Relaxed surfaces of AlAg3 (P63/mmc)

Miller indices refer to the conventional cell with roughly a = 5.8 Å, c = 4.7 Å. A slab's termination, or an adsorbate's site, needn't be the most stable one. Unless it was free, the lattice is the bulk crystal's, which may come from another functional.

A (10-10) slab (18 Ag and 6 Al atoms), relaxed in r2SCAN:
24
Lattice="4.6328 0 0 0 5.7617 0 0 0 27.6832" pbc="T T F"
Ag 3.475 1.462 7.306
Ag 3.475 4.3 7.306
Al 1.158 2.881 7.902
Ag 1.158 0 7.978
Al 3.475 0 9.655
Ag 3.475 2.881 9.748
Ag 1.158 1.419 10.494
Ag 1.158 4.343 10.494
Ag 3.475 1.415 12.2
Ag 3.475 4.346 12.2
Al 1.158 0 13.012
Ag 1.158 2.881 13.025
Ag 3.475 0 14.658
Al 3.475 2.881 14.671
Ag 1.158 1.466 15.483
Ag 1.158 4.296 15.483
Ag 3.475 1.462 17.189
Ag 3.475 4.3 17.189
Ag 1.158 0 17.935
Al 1.158 2.881 18.029
Ag 3.475 2.881 19.705
Al 3.475 0 19.781
Ag 1.158 1.419 20.377
Ag 1.158 4.343 20.377

A (10-10) slab (18 Ag and 6 Al atoms), relaxed in r2SCAN:
24
Lattice="4.6328 0 0 0 5.7617 0 0 0 27.7519" pbc="T T F"
Ag 3.475 2.881 7.286
Al 3.475 0 7.433
Ag 1.158 1.398 7.965
Ag 1.158 4.364 7.965
Ag 3.475 1.43 9.787
Ag 3.475 4.332 9.787
Al 1.158 0 10.518
Ag 1.158 2.881 10.55
Ag 3.475 0 12.229
Al 3.475 2.881 12.252
Ag 1.158 1.459 13.017
Ag 1.158 4.303 13.017
Ag 3.475 1.459 14.735
Ag 3.475 4.303 14.735
Ag 1.158 0 15.523
Al 1.158 2.881 15.499
Al 3.475 0 17.234
Ag 3.475 2.881 17.202
Ag 1.158 1.43 17.965
Ag 1.158 4.332 17.965
Ag 3.475 1.398 19.787
Ag 3.475 4.364 19.787
Al 1.158 0 20.319
Ag 1.158 2.881 20.466

A (0001) slab (18 Ag and 6 Al atoms), relaxed in r2SCAN:
24
Lattice="5.7617 0 0 -2.8809 4.9898 0 0 0 25.982" pbc="T T F"
Ag 1.453 0.839 7.164
Ag 4.309 0.839 7.164
Al 0 3.327 7.178
Ag 2.881 3.313 7.164
Ag 0 1.686 9.514
Al 2.881 1.663 9.525
Ag -1.42 4.147 9.514
Ag 1.42 4.147 9.514
Ag 1.458 0.842 11.829
Ag 4.304 0.842 11.829
Al 0 3.327 11.827
Ag 2.881 3.306 11.829
Ag 0 1.684 14.153
Al 2.881 1.663 14.155
Ag -1.423 4.148 14.153
Ag 1.423 4.148 14.153
Ag 1.46 0.843 16.468
Ag 4.301 0.843 16.468
Al 0 3.327 16.457
Ag 2.881 3.303 16.468
Ag 0 1.677 18.818
Al 2.881 1.663 18.804
Ag -1.428 4.151 18.818
Ag 1.428 4.151 18.818

A (30-31) slab (42 Ag and 14 Al atoms), relaxed in r2SCAN:
56
Lattice="5.7617 0 0 2.8809 14.767 0 0 0 24.5753" pbc="T T F"
Ag 5.756 0.416 7.241
Al 2.887 0.631 7.371
Ag 1.442 2.903 7.36
Ag 4.319 2.907 7.354
Ag 5.766 12.717 7.917
Ag 4.304 10.22 8.029
Ag 7.219 10.216 8.029
Al 2.881 12.554 8.056
Al 2.885 4.926 8.642
Ag 5.758 4.927 8.702
Ag 1.461 7.341 8.719
Ag 4.299 7.345 8.713
Al 5.76 2.186 9.59
Ag 4.299 14.507 9.613
Ag 7.227 14.504 9.623
Ag 2.885 2.177 9.713
Al 2.882 9.226 10.21
Ag 5.76 9.237 10.267
Ag 4.324 11.77 10.408
Ag 7.202 11.766 10.411
Al 5.762 6.492 11.017
Ag 1.41 4.079 11.108
Ag 4.359 4.076 11.118
Ag 2.885 6.483 11.065
Al 2.88 13.649 11.927
Ag 1.406 1.338 12.012
Ag 4.349 1.337 12.02
Ag 5.759 13.677 11.967
Ag 4.355 8.371 12.564
Ag 7.175 8.372 12.555
Ag 2.884 10.799 12.608
Al 5.763 10.827 12.648
Ag 2.876 3.226 13.51
Ag 1.403 5.633 13.457
Ag 4.352 5.63 13.467
Al 5.762 3.217 13.559
Ag 4.318 12.706 14.167
Ag 7.202 12.71 14.165
Ag 5.763 0.471 14.309
Al 2.88 0.483 14.365
Ag 2.876 7.532 14.862
Al 5.764 7.523 14.986
Ag 4.343 9.969 14.962
Ag 7.178 9.972 14.952
Ag 1.462 2.364 15.863
Ag 4.301 2.368 15.856
Al 2.876 4.783 15.933
Ag 5.765 4.782 15.873
Al 5.762 11.922 16.519
Ag 4.338 14.256 16.546
Ag 7.186 14.26 16.547
Ag 2.876 11.758 16.659
Ag 1.442 6.802 17.221
Ag 4.32 6.806 17.215
Al 2.875 9.078 17.204
Ag 5.768 9.292 17.335

A (11-20) slab (24 Ag and 8 Al atoms), relaxed in r2SCAN:
32
Lattice="4.6328 0 0 0 9.9796 0 0 0 25.8837" pbc="T T F"
Ag 3.475 0.764 7.37
Ag 1.158 9.216 7.37
Al 1.158 1.722 8.555
Al 3.475 8.258 8.555
Ag 3.475 3.265 8.655
Ag 1.158 6.714 8.655
Ag 1.158 4.148 9.972
Ag 3.475 5.832 9.972
Ag 3.475 0.822 10.165
Ag 1.158 9.158 10.165
Ag 1.158 1.719 11.521
Al 3.475 3.347 11.463
Al 1.158 6.632 11.463
Ag 3.475 8.261 11.521
Ag 1.158 4.178 12.863
Ag 3.475 5.802 12.863
Ag 3.475 0.812 13.021
Ag 1.158 9.168 13.021
Al 1.158 1.643 14.421
Ag 3.475 3.271 14.363
Ag 1.158 6.709 14.363
Al 3.475 8.337 14.421
Ag 1.158 4.168 15.718
Ag 3.475 5.812 15.718
Ag 3.475 0.842 15.911
Ag 1.158 9.137 15.911
Ag 1.158 1.725 17.229
Ag 3.475 8.255 17.229
Al 3.475 3.268 17.328
Al 1.158 6.712 17.328
Ag 1.158 4.226 18.514
Ag 3.475 5.754 18.514
